Relaxed structures: C2/m TaAs2(20-1) on P-4m2 Ga2AsP(100) [zincblende (110)]

5 cells of TaAs2(20-1) on 5 of Ga2AsP(100), with [1-12] along [011]; the film is strained by −1.7% and −4.4% in the plane and +1.6% along its normal. The learned potential PET-MAD placed the film on the substrate, for up to three pairs of terminations. DFT then relaxed up to 6 Å on each side of the interface, with the rest of the substrate held and the rest of the film rigid, and the same atoms of each slab alone.

The strained slab of C2/m TaAs2(20-1) alone (60 As and 30 Ta atoms), relaxed in r2SCAN+rVV10:
90
Lattice="3.9122 5.5611 0 -11.7367 11.1223 0 0 0 25.6" pbc="T T F"
As 0.61 3.274 6.673
As -2.52 4.387 6.673
As 3.199 5.27 6.678
As -5.65 5.499 6.673
As 0.069 6.382 6.678
As -3.061 7.494 6.678
As -6.191 8.606 6.678
As -9.32 9.719 6.677
As -4.868 12.172 6.673
As -7.997 13.284 6.673
Ta -1.644 2.002 7.544
Ta -0.861 8.675 7.544
Ta -3.991 9.787 7.544
Ta -7.121 10.899 7.544
Ta -10.251 12.012 7.544
Ta -0.674 4.569 8.659
Ta -3.804 5.681 8.659
Ta -6.934 6.793 8.659
Ta -6.151 13.466 8.659
Ta -9.281 14.579 8.659
As 1.546 5.785 9.269
As -1.584 6.897 9.269
As -4.714 8.01 9.269
As -7.843 9.122 9.269
As -7.061 15.795 9.269
As 0.213 2.208 9.495
As -2.917 3.32 9.495
As -2.134 9.994 9.495
As -5.264 11.106 9.495
As -8.394 12.218 9.495
As -0.78 4.334 11.388
As -3.91 5.447 11.388
As -3.128 12.12 11.388
As -6.258 13.232 11.388
As -9.387 14.344 11.388
As 1.79 6.323 11.609
As -1.34 7.435 11.609
As -4.47 8.547 11.609
As -7.599 9.659 11.609
As -10.729 10.772 11.609
Ta 0.106 1.988 12.233
Ta -3.024 3.1 12.233
Ta -2.241 9.774 12.233
Ta -5.371 10.886 12.233
Ta -8.501 11.998 12.233
Ta 1.074 4.512 13.37
Ta -2.056 5.624 13.37
Ta -5.186 6.736 13.37
Ta -4.404 13.409 13.37
Ta -7.533 14.522 13.37
As 3.3 5.741 13.993
As 0.171 6.853 13.993
As -2.959 7.966 13.993
As -6.089 9.078 13.993
As -9.219 10.19 13.993
As -1.168 3.283 14.216
As -4.298 4.395 14.216
As -3.516 11.068 14.216
As -6.645 12.18 14.216
As -9.775 13.293 14.216
As 0.975 4.3 16.069
As -2.155 5.412 16.069
As -5.285 6.524 16.069
As -4.502 13.197 16.069
As -7.632 14.309 16.069
As -0.355 0.733 16.294
As 0.427 7.406 16.294
As -2.702 8.519 16.294
As -5.832 9.631 16.294
As -8.962 10.743 16.294
Ta -1.27 3.058 16.946
Ta -4.4 4.171 16.946
Ta -3.618 10.844 16.946
Ta -6.747 11.956 16.946
Ta -9.877 13.069 16.946
Ta 2.838 4.499 18.02
Ta -0.292 5.611 18.02
Ta -3.422 6.723 18.02
Ta -6.551 7.835 18.02
Ta -5.769 14.509 18.02
As 1.901 6.805 18.783
As -1.229 7.918 18.783
As -4.359 9.03 18.783
As -7.488 10.142 18.783
As -10.618 11.254 18.783
As 0.6 3.289 18.953
As -2.53 4.401 18.953
As -5.66 5.513 18.953
As -4.878 12.187 18.953
As -8.007 13.299 18.953

The interface (90 As, 60 Ga, 30 P and 30 Ta atoms), relaxed in r2SCAN+rVV10:
210
Lattice="3.9122 5.5611 0 -11.7367 11.1223 0 0 0 50.4" pbc="T T F"
P -1.956 2.947 7.135
P 1.956 2.947 7.135
P -5.868 8.508 7.135
P -1.956 8.508 7.135
P -5.868 14.069 7.135
Ga -0.001 1.808 7.676
Ga -3.914 7.369 7.676
Ga -0.001 7.369 7.676
Ga -7.826 12.93 7.676
Ga -3.914 12.93 7.676
Ga -1.951 4.116 9.203
Ga 1.962 4.116 9.203
As -3.908 5.553 9.247
As 0.005 5.553 9.247
Ga -9.775 9.678 9.203
Ga -5.863 9.678 9.203
Ga -1.951 9.678 9.203
As -7.82 11.114 9.247
As -3.907 11.114 9.247
As -7.82 16.675 9.247
Ga 0.002 1.444 11.217
P -1.955 2.796 11.204
P 1.958 2.796 11.204
Ga -3.91 7.005 11.217
Ga 0.002 7.005 11.217
P -5.867 8.357 11.204
P -1.955 8.357 11.204
Ga -7.823 12.566 11.217
Ga -3.91 12.566 11.217
P -5.867 13.918 11.204
As 0 0 13.165
Ga -1.956 4.122 13.165
Ga 1.956 4.122 13.165
As -3.912 5.561 13.165
As 0 5.561 13.165
Ga -9.781 9.683 13.165
Ga -5.868 9.683 13.165
Ga -1.956 9.683 13.165
As -7.824 11.122 13.165
As -3.912 11.122 13.165
Ga 0 1.439 15.121
P -1.956 2.781 15.121
P 1.956 2.781 15.121
Ga -3.912 7 15.121
Ga 0 7 15.121
P -5.868 8.342 15.121
P -1.956 8.342 15.121
Ga -7.824 12.561 15.121
Ga -3.912 12.561 15.121
P -5.868 13.903 15.121
As 0 0 17.077
Ga -1.956 4.122 17.077
Ga 1.956 4.122 17.077
As -3.912 5.561 17.077
As 0 5.561 17.077
Ga -9.781 9.683 17.077
Ga -5.868 9.683 17.077
Ga -1.956 9.683 17.077
As -7.824 11.122 17.077
As -3.912 11.122 17.077
Ga 0 1.439 19.033
P -1.956 2.781 19.033
P 1.956 2.781 19.033
Ga -3.912 7 19.033
Ga 0 7 19.033
P -5.868 8.342 19.033
P -1.956 8.342 19.033
Ga -7.824 12.561 19.033
Ga -3.912 12.561 19.033
P -5.868 13.903 19.033
As 0 0 20.989
Ga -1.956 4.122 20.989
Ga 1.956 4.122 20.989
As -3.912 5.561 20.989
As 0 5.561 20.989
Ga -9.781 9.683 20.989
Ga -5.868 9.683 20.989
Ga -1.956 9.683 20.989
As -7.824 11.122 20.989
As -3.912 11.122 20.989
Ga 0 1.439 22.945
P -1.956 2.781 22.945
P 1.956 2.781 22.945
Ga -3.912 7 22.945
Ga 0 7 22.945
P -5.868 8.342 22.945
P -1.956 8.342 22.945
Ga -7.824 12.561 22.945
Ga -3.912 12.561 22.945
P -5.868 13.903 22.945
As -3.917 5.458 24.825
Ga -2.018 9.687 24.847
Ga 2.016 4.072 24.925
Ga -1.882 4.15 24.884
As 0.099 5.549 24.88
Ga -5.913 9.692 24.869
As -3.952 11.111 24.934
Ga -9.71 9.68 24.952
As -11.711 11.113 24.967
As -7.809 11.191 24.958
P -1.977 8.135 26.6
Ga -4.001 6.917 26.713
Ga 0.124 7.148 26.698
P -5.907 8.219 26.707
P -1.88 2.941 26.919
P -9.759 13.82 26.879
P -5.724 13.9 26.933
Ga -0.02 1.449 26.959
Ga -3.877 12.389 27.025
Ga -7.685 12.596 26.993
Ga -1.992 9.21 28.608
Ga -5.82 9.496 28.621
Ga 1.832 4.123 28.718
Ga -1.969 4.623 28.664
As -4.239 5.463 28.675
As 0.116 5.848 28.695
Ga -9.484 9.754 28.827
As -7.788 16.453 28.773
As -3.782 10.747 28.91
As -7.493 11.184 28.919
As -2.573 7.965 30.768
As 1.073 3.477 31.024
As 0.496 6.71 31.026
As -5.798 8.932 31.015
As -4.516 12.617 30.995
As -7.606 13.641 31.034
As -2.092 4.578 31.113
As -5.155 5.797 31.061
As 3.682 5.654 31.168
As -9.001 9.944 31.241
Ta -3.585 10.214 31.752
Ta -6.76 11.266 31.777
Ta -1.22 2.329 31.905
Ta -0.457 8.977 31.867
Ta -9.777 12.352 31.944
Ta -0.213 4.917 32.944
Ta -3.343 6.05 32.93
Ta -6.532 7.167 32.933
Ta -8.857 14.917 32.996
Ta -5.775 13.77 33.076
As -4.28 8.378 33.534
As 1.993 6.114 33.623
As -1.155 7.228 33.619
As -7.435 9.471 33.584
As -10.536 10.552 33.64
As 0.635 2.56 33.835
As -2.492 3.665 33.833
As -1.706 10.358 33.752
As -4.855 11.411 33.778
As -7.985 12.526 33.85
As -0.353 4.686 35.716
As -3.488 5.793 35.699
As -6.618 6.915 35.702
As -5.822 13.589 35.745
As -8.957 14.694 35.725
As 2.214 6.671 35.924
As -0.916 7.783 35.924
As -4.046 8.895 35.924
As -7.176 10.008 35.924
As -10.306 11.12 35.924
Ta 0.53 2.336 36.548
Ta -2.6 3.448 36.548
Ta -1.818 10.122 36.548
Ta -4.947 11.234 36.548
Ta -8.077 12.346 36.548
Ta 1.497 4.86 37.685
Ta -1.633 5.972 37.685
Ta -4.762 7.084 37.685
Ta -7.892 8.197 37.685
Ta -7.11 14.87 37.685
As -0.188 0.528 38.308
As 0.594 7.202 38.308
As -2.535 8.314 38.308
As -5.665 9.426 38.308
As -8.795 10.538 38.308
As -0.744 3.631 38.53
As -3.874 4.743 38.53
As -3.092 11.416 38.53
As -6.222 12.528 38.53
As -9.351 13.641 38.53
As 1.399 4.648 40.384
As -1.731 5.76 40.384
As -4.861 6.872 40.384
As -7.991 7.984 40.384
As -7.208 14.658 40.384
As 0.069 1.081 40.609
As 0.851 7.755 40.609
As -2.279 8.867 40.609
As -5.408 9.979 40.609
As -8.538 11.091 40.609
Ta -0.847 3.406 41.261
Ta -3.976 4.519 41.261
Ta -3.194 11.192 41.261
Ta -6.324 12.304 41.261
Ta -9.453 13.417 41.261
Ta 3.262 4.847 42.335
Ta 0.132 5.959 42.335
Ta -2.998 7.071 42.335
Ta -6.128 8.183 42.335
Ta -9.257 9.296 42.335
As -1.588 1.592 43.098
As -0.805 8.266 43.098
As -3.935 9.378 43.098
As -7.065 10.49 43.098
As -10.194 11.602 43.098
As 1.023 3.637 43.267
As -2.106 4.749 43.267
As -5.236 5.861 43.267
As -4.454 12.535 43.267
As -7.583 13.647 43.267
